Relaxed point defects in Cu6Zn3Sn3Se4S8 (Cm)

Each is one defect in a periodic cell, named by the atoms that it adds and removes. Nearby atoms may have rearranged, and its site needn't be the most stable one. Unless it was free, the lattice is the bulk crystal's, which may come from another functional.

One interstitial H atom (Cu24HS32Se16Sn12Zn12, charge +1), loosely relaxed in r2SCAN:
97
Lattice="7.7995 -7.7428 -0.0052 7.7995 7.7428 -0.0052 3.8983 0 16.5707" pbc="T T T"
Cu 3.909 -2.062 -0.003
Cu 11.694 -2.053 -0.002
Cu 7.804 1.811 0.003
Se 7.894 -3.882 1.289
Se 3.993 -0.006 1.293
Se 11.79 0 1.291
Se 7.892 3.868 1.293
S 11.652 -3.88 1.367
S 7.752 -0.013 1.374
S 15.554 -0.005 1.366
S 11.653 3.859 1.366
Sn 5.844 -3.88 2.793
Zn 9.809 -3.89 2.826
Sn 1.945 -0.014 2.799
Zn 5.907 -0.014 2.833
Sn 9.742 -0.014 2.795
Zn 13.709 -0.018 2.823
Sn 5.841 3.857 2.798
Zn 9.811 3.853 2.825
S 9.76 -5.771 4.245
S 9.754 -2.003 4.24
S 5.855 -1.898 4.247
S 13.655 -1.897 4.24
S 5.854 1.872 4.248
S 13.655 1.873 4.235
S 9.749 1.973 4.245
S 9.762 5.738 4.237
Cu 7.807 -5.811 5.405
Cu 3.908 -1.938 5.423
Cu 7.806 -1.937 5.414
Cu 11.702 -1.943 5.414
Cu 3.908 1.934 5.426
Cu 7.802 1.931 5.42
Cu 11.704 1.935 5.398
Cu 7.812 5.797 5.406
Se 11.596 0.002 6.846
Se 7.736 -3.881 6.856
Se 11.801 -3.877 6.881
Se 3.823 -0.007 6.87
Se 7.891 -0.009 6.873
Se 15.724 -0.007 6.852
Se 7.712 3.866 6.862
Se 11.778 3.859 6.871
Sn 13.658 -0.184 8.293
Sn 9.762 -3.886 8.403
Zn 5.866 -3.745 8.398
Sn 5.852 0.004 8.403
Sn 9.734 3.888 8.398
Zn 9.75 -0.058 8.468
Zn 5.873 3.816 8.482
Zn 9.79 7.722 8.483
S 13.932 1.947 9.709
S 9.723 1.869 9.831
S 9.805 -5.865 9.871
S 5.867 -1.971 9.886
S 13.672 -2.028 9.892
S 9.764 -1.916 9.882
S 5.882 1.957 9.896
S 9.758 5.842 9.885
H 12.735 1.854 10.413
Cu 11.737 -5.694 11.094
Cu 11.711 -2.069 11.065
Cu 15.614 -1.859 11.095
Cu 7.815 -1.837 11.086
Cu 7.821 1.806 11.116
Cu 15.722 1.81 11.146
Cu 11.709 5.738 11.06
Cu 11.122 2.041 11.529
Se 7.881 -3.875 12.415
Se 3.99 0.009 12.415
Se 11.777 -0.039 12.43
Se 7.885 3.854 12.427
S 11.649 -3.873 12.463
S 7.747 -0.024 12.469
S 15.558 -0.03 12.467
S 11.629 3.953 12.501
Zn 9.818 -3.89 13.939
Sn 13.62 -3.883 13.915
Zn 5.909 -0.011 13.945
Sn 9.7 -0.025 13.941
Sn 17.538 -0.01 13.913
Sn 13.634 3.857 13.932
Zn 13.737 -0.005 13.951
Zn 9.783 3.884 13.993
S 9.761 -5.766 15.354
S 9.762 -2.011 15.364
S 5.865 -1.893 15.362
S 13.659 -1.892 15.351
S 5.86 1.873 15.356
S 13.653 1.868 15.361
S 9.763 1.973 15.365
S 9.753 5.765 15.381
Cu 15.606 2.047 16.546
Cu 11.706 -5.932 16.555
Cu 11.708 -1.827 16.558
Cu 7.803 2.048 16.558
Cu 11.712 5.922 16.559

One interstitial H atom (Cu24HS32Se16Sn12Zn12, charge -1), loosely relaxed in r2SCAN:
97
Lattice="7.7995 -7.7428 -0.0052 7.7995 7.7428 -0.0052 3.8983 0 16.5707" pbc="T T T"
Cu 7.804 -6.003 0.001
Cu 3.893 1.96 0.025
Se 7.89 -3.917 1.283
Se 3.957 -0.098 1.271
S 15.518 -0.112 1.299
Se 11.781 -0.025 1.264
Se 7.878 3.82 1.276
S 11.643 -3.913 1.36
S 7.729 -0.025 1.352
S 11.655 3.825 1.355
Sn 9.726 0.094 2.748
Sn 5.837 -3.892 2.796
Zn 9.803 -3.747 2.799
Zn 5.831 -0.035 2.766
Zn 13.747 -0.04 2.757
Sn 5.838 3.847 2.797
Zn 9.805 3.891 2.815
Sn 1.885 0.171 2.945
S 5.857 -1.905 4.242
S 13.634 -1.904 4.234
S 9.743 -1.84 4.207
S 5.845 1.848 4.234
S 13.646 1.846 4.22
S 9.748 2.015 4.248
S 9.749 5.678 4.214
S 9.754 -5.121 4.687
H 9.78 -3.974 5.439
Cu 3.886 -1.957 5.379
Cu 7.803 -1.911 5.426
Cu 11.691 -1.905 5.422
Cu 7.795 1.946 5.419
Cu 11.704 1.944 5.417
Cu 7.81 5.784 5.373
Cu 7.697 -5.765 5.51
Cu 4.005 1.98 5.536
Se 3.808 -0.017 6.842
Se 15.678 -0.014 6.844
Se 7.879 0.017 6.89
Se 11.605 0.019 6.878
Se 7.698 3.876 6.885
Se 11.788 3.876 6.895
Se 7.642 -3.797 6.979
Se 11.851 -3.789 6.997
Sn 9.738 -3.867 8.446
Sn 5.826 0.008 8.402
Sn 13.648 0.007 8.397
Zn 17.553 -0.008 8.437
Sn 9.736 3.858 8.396
Zn 9.75 -0.004 8.483
Zn 13.712 -3.846 8.556
Zn 13.6 3.895 8.553
S 9.754 -5.877 9.868
S 5.834 -1.941 9.913
S 9.754 -1.883 9.899
S 13.674 -1.939 9.911
S 9.75 1.884 9.878
S 5.855 1.967 9.896
S 13.653 1.967 9.891
S 9.756 5.848 9.857
Cu 11.692 -5.715 11.081
Cu 11.705 -2.039 11.09
Cu 7.795 -1.826 11.09
Cu 15.631 -1.817 11.092
Cu 7.804 1.812 11.091
Cu 15.607 1.814 11.078
Cu 11.692 2.03 11.08
Cu 11.675 5.703 11.093
Se 7.882 -3.882 12.392
S 11.643 -3.881 12.44
Se 3.973 -0.006 12.424
Se 11.773 -0.004 12.417
Se 7.871 3.863 12.393
S 11.628 3.86 12.441
S 7.741 -0.009 12.473
S 15.546 -0.001 12.468
Zn 9.812 -3.894 13.922
Sn 13.616 -3.912 13.9
Zn 5.906 -0.024 13.95
Sn 9.716 -0.023 13.922
Zn 13.706 -0.026 13.936
Sn 17.519 -0.018 13.918
Zn 9.798 3.836 13.924
Sn 13.614 3.847 13.88
S 9.763 -5.765 15.341
S 9.764 -2.025 15.335
S 5.862 -1.928 15.337
S 13.653 -1.917 15.337
S 13.65 1.866 15.337
S 9.739 1.97 15.344
S 9.737 5.715 15.326
S 5.854 1.857 15.366
Cu 7.797 -2.108 16.542
Cu 15.597 -2.093 16.545
Cu 11.703 -1.851 16.549
Cu 11.689 1.783 16.531
Cu 15.604 2.026 16.525
Cu 11.708 5.845 16.505

One interstitial H atom (Cu24HS32Se16Sn12Zn12, atomic moments summing to 0.7 μB), loosely relaxed in r2SCAN:
97
Lattice="7.7995 -7.7428 -0.0052 7.7995 7.7428 -0.0052 3.8983 0 16.5707" pbc="T T T"
Cu 3.91 -2.058 -0.003
Cu 11.697 -2.05 -0.005
Cu 7.818 -1.824 -0.006
Cu 7.811 1.803 0.005
Se 7.888 -3.887 1.278
Se 3.994 -0.007 1.301
Se 11.791 -0.004 1.3
Se 7.883 3.867 1.279
S 11.657 -3.88 1.357
S 7.756 -0.013 1.383
S 15.556 -0.007 1.377
S 11.657 3.858 1.355
Sn 5.844 -3.885 2.795
Zn 9.808 -3.892 2.806
Sn 1.946 -0.014 2.814
Zn 5.909 -0.012 2.837
Sn 9.745 -0.014 2.811
Zn 13.71 -0.014 2.833
Sn 5.841 3.861 2.801
Zn 9.807 3.86 2.801
S 9.765 -5.754 4.228
S 9.746 -2.023 4.218
S 5.855 -1.899 4.247
S 13.656 -1.898 4.247
S 5.854 1.874 4.25
S 13.655 1.876 4.245
S 9.742 1.997 4.22
S 9.766 5.723 4.222
Cu 7.812 -5.813 5.407
Cu 11.695 -1.955 5.408
Cu 3.907 -1.937 5.425
Cu 7.808 -1.933 5.415
Cu 3.906 1.93 5.427
Cu 7.806 1.929 5.42
Cu 11.697 1.938 5.393
Cu 7.818 5.796 5.411
Se 11.485 -0.002 6.771
Se 15.791 -0.005 6.815
Se 7.736 -3.875 6.853
Se 11.807 -3.882 6.883
Se 3.797 -0.007 6.861
Se 7.908 -0.007 6.864
Se 7.71 3.862 6.864
Se 11.783 3.861 6.87
Sn 13.631 -0.201 8.28
Sn 9.763 -3.885 8.401
Zn 5.87 -3.735 8.414
Sn 5.848 0.005 8.377
Sn 9.736 3.889 8.395
Zn 9.759 -0.059 8.458
Zn 17.574 -0.018 8.469
Zn 5.875 3.806 8.504
S 13.951 2.053 9.743
S 9.72 1.868 9.832
S 9.803 -5.863 9.873
S 5.863 -1.958 9.887
S 9.76 -1.915 9.884
S 5.877 1.941 9.9
S 9.762 5.842 9.887
S 13.677 -2.132 9.954
H 12.741 1.929 10.41
Cu 11.733 -5.688 11.094
Cu 11.704 -2.088 11.066
Cu 15.624 -1.872 11.096
Cu 7.809 -1.837 11.081
Cu 7.815 1.808 11.114
Cu 11.711 5.736 11.059
Cu 15.723 1.829 11.158
Cu 11.114 2.045 11.533
Se 7.898 -3.859 12.44
Se 3.989 0.009 12.416
Se 11.776 -0.044 12.421
Se 7.901 3.845 12.449
S 11.639 -3.882 12.485
S 7.747 -0.023 12.47
S 15.559 -0.031 12.455
S 11.626 3.954 12.511
Sn 13.622 -3.887 13.913
Zn 5.909 -0.014 13.943
Sn 9.704 -0.025 13.936
Zn 13.738 -0.011 13.937
Sn 17.533 -0.009 13.907
Sn 13.637 3.855 13.932
Zn 9.821 -3.887 13.961
Zn 9.789 3.88 14.008
S 13.661 -1.891 15.349
S 9.76 -5.774 15.362
S 9.768 -2.002 15.374
S 5.866 -1.892 15.364
S 5.863 1.866 15.358
S 13.655 1.86 15.357
S 9.768 1.964 15.373
S 9.756 5.771 15.383
Cu 11.71 -5.943 16.555
Cu 7.804 2.042 16.561
Cu 15.603 2.038 16.551
Cu 11.715 5.927 16.562

One interstitial Li atom (Cu24LiS32Se16Sn12Zn12, charge -1), loosely relaxed in r2SCAN:
97
Lattice="7.7995 -7.7428 -0.0052 7.7995 7.7428 -0.0052 3.8983 0 16.5707" pbc="T T T"
Cu 7.806 -5.894 0.049
Cu 7.808 -1.848 0.045
S 11.027 3.873 1.031
Se 8.081 -3.87 1.345
S 11.664 -3.872 1.29
Se 4 -0.001 1.332
Se 11.799 0.003 1.326
Se 7.905 3.872 1.26
S 7.742 0.008 1.383
S 15.542 -0.009 1.378
Sn 5.491 -3.873 2.366
Sn 5.852 3.869 2.743
Zn 9.984 -3.877 2.786
Sn 1.933 -0.005 2.805
Sn 9.731 -0.002 2.799
Zn 5.926 -0.039 2.923
Zn 13.725 0.033 2.916
Zn 9.706 3.866 2.902
Li 7.695 -3.864 4.085
S 9.752 -5.746 4.273
S 9.753 -2.001 4.271
S 5.932 -1.916 4.262
S 13.645 -1.896 4.251
S 5.844 1.89 4.255
S 13.728 1.91 4.254
S 9.772 1.967 4.285
S 9.775 5.769 4.284
Cu 3.977 -1.935 5.407
Cu 11.709 -1.926 5.445
Cu 11.775 1.949 5.401
Cu 7.796 1.961 5.411
Cu 7.799 5.793 5.412
Cu 3.909 1.942 5.45
Cu 7.812 -5.907 5.553
Cu 7.819 -1.824 5.554
Se 7.724 -3.867 6.89
Se 11.799 -3.866 6.887
Se 15.702 -0.07 6.947
Se 3.822 -0.005 6.893
Se 11.621 0.015 6.887
Se 7.713 3.875 6.883
Se 11.795 3.876 6.874
Se 7.904 0.079 6.955
Sn 9.768 -3.874 8.42
Sn 5.834 0.003 8.436
Sn 13.635 -0.007 8.43
Sn 9.758 3.869 8.4
Zn 13.666 -3.874 8.486
Zn 9.792 0.014 8.515
Zn 13.642 3.869 8.482
Zn 9.792 7.729 8.513
S 9.757 -5.847 9.887
S 5.863 -1.988 9.892
S 13.657 -1.992 9.892
S 9.758 -1.9 9.882
S 9.768 1.91 9.898
S 5.857 1.989 9.899
S 13.664 1.985 9.888
S 9.769 5.829 9.893
Cu 11.703 -5.673 11.085
Cu 11.702 -2.071 11.086
Cu 7.809 -1.841 11.096
Cu 15.613 -1.842 11.08
Cu 7.811 1.839 11.088
Cu 15.607 1.838 11.094
Cu 11.716 2.05 11.098
Cu 11.713 5.693 11.099
Se 7.886 -3.871 12.439
Se 3.939 0.018 12.381
S 7.757 0.002 12.436
Se 11.74 -0.019 12.375
S 15.557 -0.007 12.431
Se 7.87 3.872 12.427
S 11.638 -3.872 12.491
S 11.642 3.872 12.47
Sn 13.618 -3.874 13.937
Zn 5.892 0.041 13.856
Sn 9.712 -0.022 13.924
Zn 13.692 -0.049 13.851
Sn 17.511 0.014 13.919
Zn 9.804 3.869 13.943
Sn 13.613 3.869 13.928
Zn 9.809 -3.873 13.98
S 13.642 -1.863 15.331
S 5.797 -1.808 15.257
S 13.597 1.803 15.25
S 5.841 1.858 15.334
S 9.748 -5.754 15.402
S 9.747 -1.994 15.405
S 9.751 1.978 15.35
S 9.749 5.758 15.353
Cu 7.737 -1.992 16.507
Cu 15.589 -2.014 16.535
Cu 11.698 1.809 16.548
Cu 7.791 2.014 16.537
Cu 15.537 1.996 16.502
Cu 11.697 5.935 16.546

One interstitial Li atom (Cu24LiS32Se16Sn12Zn12, atomic moments summing to 0.7 μB), loosely relaxed in r2SCAN:
97
Lattice="7.7995 -7.7428 -0.0052 7.7995 7.7428 -0.0052 3.8983 0 16.5707" pbc="T T T"
Cu 7.803 -5.925 0.007
Cu 3.906 -2.046 0.026
Cu 7.812 1.818 0.033
Cu 11.717 2.046 0.001
Cu 3.9 2.083 0.008
Se 7.882 -3.863 1.299
Se 3.987 0.015 1.303
Se 11.794 -0.008 1.308
Se 7.903 3.892 1.309
S 11.64 -3.853 1.392
S 7.725 -0.012 1.394
S 15.545 0.002 1.38
S 11.645 3.867 1.381
Sn 5.837 -3.874 2.813
Zn 9.793 -3.862 2.846
Sn 1.938 0 2.812
Sn 9.734 -0.004 2.801
Zn 13.703 -0.008 2.844
Sn 5.842 3.874 2.808
Zn 5.888 -0.005 2.855
Zn 9.807 3.877 2.853
S 9.744 -5.751 4.252
S 9.742 -1.985 4.26
S 5.836 -1.89 4.263
S 13.645 -1.888 4.257
S 5.841 1.886 4.256
S 13.641 1.881 4.251
S 9.742 1.985 4.253
S 9.745 5.759 4.262
Cu 7.794 -5.804 5.429
Cu 3.891 -1.938 5.445
Cu 7.789 -1.932 5.43
Cu 11.694 -1.938 5.431
Cu 3.891 1.944 5.438
Cu 7.793 1.936 5.432
Cu 11.69 1.94 5.43
Cu 7.794 5.809 5.438
Se 7.713 -3.87 6.868
Se 11.769 -3.87 6.889
Se 3.817 0.002 6.873
Se 7.869 -0.002 6.88
Se 11.611 -0.002 6.866
Se 15.669 0.003 6.874
Se 7.712 3.869 6.872
Se 11.769 3.869 6.887
Sn 9.734 -3.875 8.406
Sn 5.835 -0.003 8.408
Sn 13.637 -0.005 8.397
Zn 17.553 -0.004 8.449
Sn 9.731 3.862 8.407
Zn 13.655 -3.876 8.463
Zn 9.751 -0.01 8.458
Zn 13.656 3.873 8.459
S 9.758 -5.865 9.859
S 5.853 -1.987 9.875
S 13.657 -1.989 9.86
S 9.75 -1.888 9.872
S 9.74 1.867 9.859
S 5.852 1.979 9.871
S 13.658 1.986 9.853
S 9.742 5.856 9.856
Cu 15.606 1.778 11.033
Cu 11.694 2.031 11.042
Cu 11.699 -5.703 11.065
Cu 11.702 -2.048 11.057
Cu 7.799 -1.834 11.087
Cu 15.599 -1.836 11.067
Cu 7.793 1.828 11.067
Cu 11.687 5.699 11.051
Se 7.899 -3.911 12.413
S 11.621 -3.876 12.426
Se 3.985 -0.004 12.387
Se 11.89 -0.005 12.353
S 15.532 -0.013 12.442
Se 7.882 3.862 12.393
S 11.503 3.862 12.382
S 7.721 0.001 12.492
Zn 9.862 -3.931 13.935
Sn 13.614 -3.87 13.88
Li 7.798 -1.926 13.905
Sn 17.519 0.009 13.883
Sn 9.845 0.153 13.894
Sn 13.485 3.735 13.881
Zn 9.76 3.915 13.943
Zn 13.743 -0.04 13.952
Zn 5.825 0.08 13.957
S 9.748 -1.976 15.314
S 5.87 -1.883 15.334
S 9.764 -5.757 15.377
S 13.654 -1.9 15.368
S 13.661 1.78 15.422
S 5.853 1.902 15.387
S 9.769 2.095 15.431
S 9.761 5.775 15.362
Cu 15.606 -2.052 16.558
Cu 11.704 -1.812 16.56
Cu 11.701 5.944 16.56

One interstitial Li atom (Cu48LiS64Se32Sn24Zn24, charge +1), relaxed in r2SCAN:
193
Lattice="15.5989 0 -0.0104 3.8983 0 16.5707 7.7995 -15.4857 -0.0052" pbc="T T T"
Cu 15.583 -13.683 0
Cu 19.502 -13.445 -0.009
Cu 19.493 -9.786 0.015
Cu 7.822 -5.905 0.012
Cu 15.596 -5.918 -0.008
Cu 3.902 -5.664 0.003
Se 11.777 -15.476 1.302
Se 7.874 -11.612 1.288
Se 15.681 -11.618 1.292
Se 11.779 -7.744 1.289
Se 19.576 -7.732 1.285
Se 7.886 -3.856 1.314
Se 15.68 -3.867 1.299
Se 11.776 -0.012 1.301
S 23.335 -15.484 1.371
S 11.635 -11.609 1.367
S 19.438 -11.619 1.364
S 7.733 -7.739 1.373
S 15.543 -7.743 1.364
S 3.839 -3.855 1.387
S 11.638 -3.876 1.38
S 7.731 -0.009 1.392
Zn 9.793 -11.613 2.831
Sn 13.625 -11.611 2.795
Zn 17.591 -11.617 2.832
Sn 21.431 -11.613 2.798
Zn 5.895 -7.743 2.84
Sn 9.731 -7.745 2.799
Zn 13.693 -7.745 2.829
Sn 17.528 -7.742 2.798
Sn 5.833 -3.868 2.816
Zn 9.801 -3.871 2.85
Sn 13.629 -3.871 2.807
Zn 17.593 -3.868 2.839
Sn 1.928 0.002 2.814
Sn 9.727 -0.002 2.812
Zn 13.695 -0.003 2.84
Zn 5.887 -0.003 2.852
S 13.639 -13.592 4.249
S 21.438 -13.597 4.244
S 17.54 -13.496 4.249
S 9.738 -9.73 4.248
S 17.544 -9.729 4.244
S 13.64 -9.627 4.246
S 21.436 -9.625 4.243
S 13.642 -5.863 4.248
S 17.543 -5.759 4.248
S 9.735 -13.492 4.25
S 5.84 -5.862 4.255
S 9.737 -5.764 4.253
S 9.742 -1.986 4.263
S 17.541 -1.984 4.254
S 5.838 -1.886 4.267
S 13.639 -1.885 4.257
Cu 11.687 -13.542 5.428
Cu 15.588 -13.549 5.427
Cu 19.489 -13.544 5.427
Cu 23.386 -13.545 5.424
Cu 7.788 -9.673 5.43
Cu 11.689 -9.678 5.426
Cu 15.591 -9.674 5.421
Cu 19.489 -9.678 5.428
Cu 7.789 -5.811 5.436
Cu 11.69 -5.808 5.427
Cu 15.592 -5.807 5.426
Cu 19.49 -5.804 5.429
Cu 3.888 -1.935 5.445
Cu 7.79 -1.937 5.438
Cu 11.691 -1.937 5.439
Cu 15.59 -1.928 5.43
Se 11.595 -15.48 6.874
Se 19.398 -15.482 6.869
Se 23.481 -15.48 6.879
Se 7.693 -11.609 6.878
Se 11.78 -11.61 6.888
Se 15.494 -11.611 6.866
Se 19.584 -11.611 6.884
Se 7.886 -7.747 6.893
Se 11.595 -7.746 6.874
Se 15.687 -7.744 6.878
Se 19.399 -7.744 6.871
Se 3.986 -3.874 6.897
Se 7.698 -3.877 6.88
Se 11.78 -3.878 6.887
Se 15.501 -3.869 6.865
Se 7.879 0 6.885
Sn 9.73 -11.617 8.406
Sn 17.53 -11.619 8.394
Sn 13.635 -7.739 8.394
Sn 21.436 -7.741 8.401
Sn 9.733 -3.874 8.409
Sn 17.533 -3.869 8.399
Sn 5.832 -0.005 8.406
Sn 13.633 -0.004 8.401
Zn 13.653 -11.62 8.481
Zn 21.451 -11.613 8.481
Zn 9.755 -7.75 8.49
Zn 17.552 -7.742 8.479
Zn 5.855 -3.877 8.494
Zn 13.656 -3.869 8.475
Zn 9.749 -0.01 8.479
Zn 17.552 -0.006 8.481
S 9.758 -13.588 9.879
S 17.54 -13.596 9.861
S 13.652 -13.514 9.871
S 21.442 -13.511 9.867
S 13.658 -9.714 9.869
S 21.458 -9.715 9.881
S 9.75 -9.645 9.89
S 17.552 -9.642 9.868
S 9.762 -5.853 9.881
S 5.857 -5.775 9.89
S 13.67 -5.764 9.864
S 17.558 -5.845 9.869
S 5.858 -1.977 9.881
S 13.657 -1.975 9.873
S 9.757 -1.9 9.878
S 17.555 -1.897 9.873
Cu 23.398 -13.706 11.037
Cu 15.596 -13.665 11.073
Cu 19.482 -13.457 11.057
Cu 11.706 -13.448 11.076
Cu 11.709 -9.79 11.067
Cu 19.494 -9.788 11.062
Cu 7.804 -9.566 11.092
Cu 15.603 -9.568 11.07
Cu 7.806 -5.91 11.082
Cu 15.609 -5.91 11.073
Cu 11.719 -5.68 11.061
Cu 19.501 -5.687 11.07
Cu 3.905 -2.043 11.082
Cu 11.705 -2.043 11.075
Cu 7.806 -1.83 11.081
Cu 15.603 -1.827 11.074
Se 23.433 -11.656 12.43
S 11.642 -11.614 12.443
Se 15.659 -11.617 12.39
S 19.376 -11.623 12.418
Se 11.843 -7.737 12.372
S 15.556 -7.742 12.444
Se 19.565 -7.744 12.388
Se 7.88 -3.878 12.419
Se 15.681 -3.871 12.403
Se 3.979 -0.001 12.411
Se 11.774 -0.002 12.408
S 7.773 -7.729 12.517
S 11.642 -3.869 12.456
S 19.436 -3.869 12.452
S 7.736 -0.004 12.456
S 15.534 -0.006 12.462
Zn 13.708 -15.482 13.932
Sn 17.511 -15.473 13.895
Zn 9.869 -11.691 13.929
Sn 21.295 -11.742 13.897
Sn 13.615 -11.618 13.905
Zn 17.558 -11.616 13.932
Li 23.394 -9.665 13.894
Zn 13.754 -7.738 13.942
Sn 17.517 -7.735 13.903
Sn 9.847 -7.601 13.916
Zn 21.419 -7.646 13.933
Sn 13.623 -3.879 13.899
Zn 17.606 -3.873 13.931
Sn 5.814 -3.845 13.905
Zn 9.817 -3.814 13.932
Zn 13.699 -0.048 13.932
Sn 17.52 -0.018 13.898
S 17.55 -13.492 15.349
S 9.747 -9.696 15.302
S 17.558 -9.726 15.34
S 21.454 -9.66 15.298
S 13.648 -9.627 15.344
S 21.446 -13.661 15.384
S 13.651 -13.599 15.352
S 25.351 -13.513 15.352
S 13.658 -5.861 15.353
S 17.557 -5.755 15.352
S 21.453 -5.828 15.363
S 9.768 -5.68 15.398
S 9.753 -1.959 15.363
S 17.554 -1.992 15.354
S 5.854 -1.873 15.364
S 13.654 -1.906 15.361
Cu 15.6 -9.795 16.547
Cu 11.703 -13.672 16.561
Cu 15.596 -13.425 16.554
Cu 11.699 -9.556 16.556
Cu 19.499 -9.561 16.553
Cu 15.604 -5.685 16.557
Cu 15.603 -2.065 16.558
Cu 7.798 -2.04 16.566
Cu 11.701 -1.811 16.56
Cu 19.499 -1.811 16.556

One interstitial P atom (Cu24PS32Se16Sn12Zn12, charge -3), loosely relaxed in r2SCAN:
97
Lattice="7.7995 -7.7428 -0.0052 7.7995 7.7428 -0.0052 3.8983 0 16.5707" pbc="T T T"
Cu 11.701 2.052 0.039
Cu 7.72 -5.929 0.073
Cu 11.724 -2.098 0.055
Se 7.853 -3.862 1.338
Se 4.01 -0.088 1.294
Se 11.82 -0.029 1.336
Se 7.856 3.793 1.28
S 11.658 -3.956 1.372
S 7.731 -0.05 1.386
S 15.535 -0.054 1.376
S 11.665 3.876 1.396
Zn 9.808 -3.901 2.832
Zn 5.908 -0.074 2.834
Sn 1.951 -0.027 2.783
Sn 9.733 -0.046 2.791
Zn 9.787 3.846 2.807
Sn 5.833 3.86 2.81
Sn 5.823 -3.885 2.862
Zn 13.725 -0.003 2.867
S 9.731 -5.79 4.238
S 13.665 -1.889 4.25
S 5.86 1.839 4.189
S 9.78 1.958 4.229
S 9.754 5.728 4.235
S 9.767 -2.018 4.26
S 5.891 -1.913 4.303
S 13.677 1.867 4.295
Cu 7.807 1.998 5.344
Cu 3.909 -1.992 5.423
Cu 11.71 -2.009 5.436
Cu 3.9 1.849 5.354
Cu 7.812 5.814 5.428
Cu 7.834 -5.72 5.516
Cu 7.852 -2 5.517
Cu 11.706 1.87 5.455
Se 11.864 -3.986 6.746
Se 3.801 -0.045 6.831
Se 7.819 0.074 6.766
Se 11.599 -0.063 6.912
Se 15.656 0.008 6.858
Se 11.838 3.825 6.875
Se 7.789 3.875 6.851
Se 7.907 -3.863 7.004
Zn 5.852 3.836 8.344
Zn 5.991 -3.87 8.426
Sn 5.827 -0.021 8.405
Zn 17.559 0.002 8.421
Zn 9.703 0.322 8.363
Sn 9.801 3.964 8.424
Sn 13.656 0.04 8.456
Sn 10.058 -3.717 8.722
S 8.691 -1.193 9.728
S 5.462 -2.027 9.824
S 13.712 -2.02 9.807
S 5.874 1.994 9.825
S 9.834 -6.024 9.879
S 9.796 2.041 9.911
S 13.716 2.032 9.904
S 9.631 5.905 9.874
Cu 11.756 -5.795 11.085
Cu 7.791 2.002 11.076
Cu 15.707 1.978 11.063
Cu 11.769 2.091 11.12
Cu 15.543 -1.699 11.164
Cu 11.45 5.681 11.213
Cu 12.066 -2.037 11.316
P 9.869 -1.901 11.268
Cu 6.95 -1.441 11.367
Se 8.305 -3.509 12.09
Se 3.986 -0.032 12.521
Se 12.102 0.114 12.494
S 15.542 0.142 12.522
S 11.533 3.865 12.521
Se 7.902 3.984 12.468
S 11.822 -4.009 12.552
S 7.402 0.317 12.63
Sn 9.688 -0.302 13.449
Sn 13.776 3.666 13.724
Zn 9.903 -3.92 13.944
Sn 17.502 -0.054 13.94
Sn 13.723 -3.942 14.033
Zn 9.814 3.721 14.018
Zn 5.786 -0.056 14.221
Zn 13.82 0.055 14.154
S 9.719 1.736 15.191
S 9.771 -2.023 15.291
S 9.722 -5.779 15.367
S 5.824 -2.033 15.367
S 13.68 -1.929 15.426
S 9.736 5.693 15.387
S 5.824 1.883 15.547
S 13.612 1.849 15.553
Cu 7.807 -2.12 16.469
Cu 11.672 -1.824 16.531
Cu 11.556 1.724 16.499
Cu 7.899 1.954 16.533
Cu 11.692 5.858 16.555

One interstitial P atom (Cu24PS32Se16Sn12Zn12, charge -1), loosely relaxed in r2SCAN:
97
Lattice="7.7995 -7.7428 -0.0052 7.7995 7.7428 -0.0052 3.8983 0 16.5707" pbc="T T T"
Cu 3.803 -2.055 0.035
Cu 7.773 1.815 0.025
Cu 11.649 2.029 0.001
Cu 7.838 -1.871 0.061
Se 7.894 -3.948 1.314
Se 3.951 0 1.314
Se 11.761 -0.028 1.293
Se 7.881 3.882 1.295
S 11.638 -3.902 1.375
S 7.728 -0.017 1.382
S 15.528 -0.029 1.371
S 11.614 3.851 1.387
Sn 5.825 -3.899 2.794
Zn 9.807 -3.912 2.834
Sn 1.905 -0.028 2.814
Zn 5.88 -0.03 2.83
Sn 9.72 -0.01 2.795
Zn 13.681 -0.021 2.819
Sn 5.831 3.843 2.792
Zn 9.774 3.854 2.838
S 9.719 -2.006 4.209
S 5.834 -1.91 4.247
S 13.644 -1.907 4.233
S 5.845 1.852 4.244
S 13.632 1.857 4.241
S 9.725 1.97 4.248
S 9.752 -5.794 4.254
S 9.737 5.733 4.259
Cu 11.669 -1.888 5.346
Cu 7.79 -5.861 5.402
Cu 7.785 -1.982 5.404
Cu 3.892 -1.924 5.434
Cu 3.905 1.919 5.428
Cu 7.775 1.875 5.427
Cu 11.681 1.93 5.41
Cu 7.779 5.765 5.428
Se 11.732 -3.82 6.747
Se 7.753 -3.929 6.822
Se 11.614 -0.002 6.847
Se 7.914 -0.071 6.86
Se 3.822 -0.005 6.9
Se 15.698 -0.038 6.867
Se 7.746 3.818 6.871
Se 11.768 3.858 6.857
Zn 13.642 -3.585 8.277
Sn 9.771 -3.95 8.4
Sn 5.883 -0.292 8.397
Sn 13.645 0.077 8.383
Zn 13.693 3.722 8.373
Sn 9.769 3.846 8.448
Zn 9.776 -0.068 8.47
Zn 9.764 7.693 8.493
S 5.976 -2.268 9.841
S 13.686 -1.837 9.841
S 9.51 -5.913 9.888
S 12.837 -4.893 9.943
S 9.806 -1.959 9.861
S 9.866 1.837 9.872
S 13.611 1.976 9.887
S 9.795 5.823 9.918
P 6.161 1.222 10.36
Cu 11.813 5.734 11.021
Cu 7.881 -1.997 11.108
Cu 11.734 -1.969 11.091
Cu 15.625 -1.864 11.093
Cu 15.454 1.716 11.201
Cu 11.724 2.093 11.169
Cu 8.114 1.672 11.266
Cu 11.045 -5.495 11.46
Se 4.556 0.232 11.889
Se 7.862 3.802 12.402
Se 7.866 -3.968 12.503
S 15.541 -0.095 12.53
Se 11.857 0.035 12.469
S 11.608 3.954 12.479
S 7.989 -0.206 12.578
S 11.472 -3.674 12.674
Sn 17.792 -0.028 13.716
Sn 13.58 -3.904 13.899
Zn 6.038 -0.012 13.861
Sn 13.575 3.858 13.926
Zn 13.79 -0.034 13.999
Zn 9.769 3.907 13.99
Sn 9.882 -0.075 14.052
Zn 9.699 -3.914 14.177
S 5.81 -1.861 15.327
S 5.838 1.832 15.329
S 9.69 -5.846 15.407
S 13.642 -1.939 15.381
S 13.611 1.877 15.382
S 9.744 1.978 15.372
S 9.698 5.753 15.36
S 9.732 -2.005 15.53
Cu 11.673 -5.99 16.511
Cu 7.773 2.038 16.546
Cu 11.646 5.937 16.509
Cu 15.586 -2.082 16.559
